Relaxed surfaces of GaTaO4 (I41md)

Miller indices refer to the conventional cell with roughly a = 6.5 Å, c = 6.0 Å. A slab's termination, or an adsorbate's site, needn't be the most stable one. Unless it was free, the lattice is the bulk crystal's, which may come from another functional.

A (110) slab (4 Ga, 16 O and 4 Ta atoms), relaxed in RPBE:
24
Lattice="5.6422 0 0 -2.2942 5.1547 0 0 0 23.8864" pbc="T T F"
O 1.944 4.317 7.344
O 0.386 1.65 7.405
Ta 5.459 0.129 8.371
Ga 1.591 2.728 8.429
O 3.395 3.343 9.155
O 1.658 0.669 9.309
O 4.395 0.788 9.788
O 0.522 3.395 9.895
Ga 4.392 2.631 10.664
Ta 0.341 5.148 10.81
O 2.854 1.801 11.634
O -1.155 4.412 11.731
O -0.008 1.835 12.156
O 1.707 4.379 12.252
Ta 1.488 2.571 13.076
Ga 5.539 0.053 13.223
O 1.669 0.817 13.992
O 3.248 3.366 14.098
O 0.511 3.247 14.578
O 4.542 0.765 14.732
Ga 2.738 0.151 15.457
Ta 4.312 2.707 15.515
O 3.091 1.74 16.542
O -0.761 4.227 16.481

A (110) slab with H added as an adsorbate (4 Ga, 1 H, 16 O and 4 Ta atoms), relaxed in RPBE with the first 14 atoms held:
25
Lattice="5.6422 0 0 -2.2942 5.1547 0 0 0 23.8864" pbc="T T F"
O 1.944 4.317 6.094
O 0.386 1.65 6.155
Ta 5.459 0.129 7.121
Ga 1.591 2.728 7.179
O 3.395 3.343 7.905
O 1.658 0.669 8.059
O 4.395 0.788 8.538
O 0.522 3.395 8.645
Ga 4.392 2.631 9.414
Ta 0.341 5.148 9.56
O 2.854 1.801 10.384
O -1.155 4.412 10.481
O -0.008 1.835 10.906
O 1.707 4.379 11.002
Ta 1.521 2.554 11.809
Ga 5.585 0.041 11.865
O 1.661 0.819 12.768
O 3.246 3.324 12.823
O 4.61 0.755 13.395
O 0.518 3.306 13.413
Ta 4.367 2.567 14.112
Ga 2.835 0.071 14.166
O 3.201 1.662 15.296
O -0.768 4.115 15.372
H -1.249 4.486 16.126

A (110) slab with H added as an adsorbate (4 Ga, 1 H, 16 O and 4 Ta atoms), relaxed in RPBE with the first 14 atoms held:
25
Lattice="5.6422 0 0 -2.2942 5.1547 0 0 0 23.8864" pbc="T T F"
O 1.944 4.317 6.094
O 0.386 1.65 6.155
Ta 5.459 0.129 7.121
Ga 1.591 2.728 7.179
O 3.395 3.343 7.905
O 1.658 0.669 8.059
O 4.395 0.788 8.538
O 0.522 3.395 8.645
Ga 4.392 2.631 9.414
Ta 0.341 5.148 9.56
O 2.854 1.801 10.384
O -1.155 4.412 10.481
O -0.008 1.835 10.906
O 1.707 4.379 11.002
Ga 5.593 0.041 11.795
Ta 1.515 2.562 11.845
O 1.701 0.808 12.727
O 3.266 3.301 12.781
O 4.735 0.672 13.543
O 0.519 3.238 13.464
H 5.282 0.214 14.227
Ta 4.311 2.759 14.235
Ga 2.626 0.127 14.311
O -1.145 4.362 15.196
O 3.166 1.712 15.299
